Relaxed structures from a DFT study of Si2Cl6 adsorbed on AlN(0001), with NH2 on three in four of the top Al atoms and NH3 on the rest

They can include metastable forms and reference structures, such as a clean host or a free molecule. Learned potentials proposed many of the starting structures, and made any amorphous part.

A slab (Al48H36N60), relaxed in r2SCAN+rVV10 with the first 57 atoms held:
144
Lattice="10.7517 0 0 -5.3759 9.3113 0 0 0 29" pbc="T T F"
H 1.787 0.009 5
H -0.886 1.552 5
H 1.786 3.095 5
H 7.163 3.113 5
H 4.49 4.656 5
H 1.787 6.216 5
H 7.163 6.199 5
H -0.885 7.759 5
H 1.787 9.303 5
N 7.169 0.002 6.022
N 4.48 1.552 6.023
N 9.854 1.552 6.022
N 1.793 3.106 6.022
N 7.169 3.103 6.022
N -0.896 4.656 6.023
N 4.478 4.656 6.022
N -3.583 6.209 6.023
N 1.793 6.206 6.022
N -0.897 7.76 6.023
N 4.48 7.759 6.023
N -3.583 9.31 6.023
Al 3.621 0.063 6.587
Al 0.896 1.552 6.617
Al 6.199 1.552 6.587
Al 3.62 3.041 6.587
Al -1.755 3.167 6.587
Al 0.823 4.656 6.587
Al 6.272 4.656 6.617
Al -1.755 6.144 6.587
Al 3.62 6.271 6.587
Al 0.896 7.76 6.617
Al 6.199 7.759 6.587
Al 3.621 9.248 6.587
N 3.584 0 8.482
N 8.96 0 8.482
N 0.896 1.552 8.482
N 6.272 1.552 8.482
N -1.792 3.104 8.482
N 3.584 3.104 8.482
N 0.896 4.656 8.482
N 6.272 4.656 8.482
N -1.792 6.207 8.482
N 3.584 6.207 8.482
N -4.48 7.759 8.482
N 0.896 7.759 8.482
Al 1.792 0 9.07
Al 7.168 0 9.07
Al -0.896 1.552 9.07
Al 4.48 1.552 9.07
Al 1.792 3.104 9.07
Al 7.168 3.104 9.07
Al -0.896 4.656 9.07
Al 4.48 4.656 9.07
Al -3.584 6.207 9.07
Al 1.792 6.207 9.07
Al -0.896 7.759 9.07
Al 4.48 7.759 9.07
N 1.791 0.007 10.945
N 7.163 6.203 10.945
N -0.889 7.757 10.945
N -0.892 1.549 10.951
N 4.481 1.554 10.958
N 1.787 3.103 10.951
N 7.169 3.108 10.951
N -0.894 4.654 10.958
N 4.484 4.652 10.951
N 1.795 6.212 10.951
N 4.478 7.759 10.958
N 1.788 9.31 10.952
Al 8.954 0.003 11.567
Al 0.896 1.554 11.582
Al 6.278 1.556 11.567
Al 3.576 3.107 11.567
Al 8.96 3.097 11.567
Al 0.903 4.662 11.567
Al 6.271 4.654 11.582
Al -1.798 6.212 11.553
Al 3.586 6.199 11.567
Al -4.473 7.763 11.553
Al 0.898 7.759 11.582
Al -1.792 9.304 11.553
N -1.804 6.212 13.427
N -4.469 7.769 13.428
N -1.788 9.298 13.427
N 0.897 1.554 13.46
N 6.275 1.564 13.451
N -1.782 3.096 13.451
N 3.565 3.099 13.452
N 0.902 4.675 13.452
N 6.271 4.655 13.461
N 3.599 6.193 13.452
N 0.899 7.759 13.461
N 3.573 9.308 13.451
Al 4.475 1.544 13.969
Al -0.899 4.665 13.969
Al 4.49 7.759 13.97
Al 1.802 0.005 14.063
Al 7.155 0.005 14.089
Al 9.86 1.538 14.088
Al 1.769 3.111 14.085
Al 7.179 3.113 14.089
Al 4.487 4.631 14.085
Al 1.811 6.225 14.085
Al 7.16 6.214 14.063
Al -0.896 7.749 14.063
N 1.877 0.103 15.924
N 7.006 0.053 15.932
N 9.89 1.383 15.932
N 4.424 1.466 15.9
N 1.579 3.166 15.927
N 7.298 3.217 15.932
N 4.535 4.44 15.928
N -0.94 4.749 15.9
N 7.037 6.231 15.924
N 1.954 6.36 15.927
N -0.848 7.634 15.924
N 4.586 7.753 15.901
H 1.026 0.565 16.24
H 5.211 0.881 16.209
H 3.52 1.025 16.175
H -1.838 4.358 16.212
H 7.061 5.262 16.24
H -0.87 5.754 16.173
H 5.421 7.19 16.173
H -0.023 8.141 16.24
H 4.699 8.727 16.209
H 4.522 2.416 16.269
H -0.163 4.192 16.267
H 3.716 7.363 16.273
H 7.178 0.914 16.43
H 9.055 1.099 16.421
H 7.961 2.636 16.423
H 1.79 4.035 16.397
H 3.678 4.185 16.397
H 2.607 5.748 16.395
H -2.933 6.661 16.404
H -1.614 8.094 16.402
H -3.515 8.523 16.403
H -0.355 2.078 16.465
H 1.888 2.395 16.505
H 6.444 3.31 16.466
H 5.047 5.093 16.505
H 1.133 6.474 16.507
H 1.973 8.573 16.461
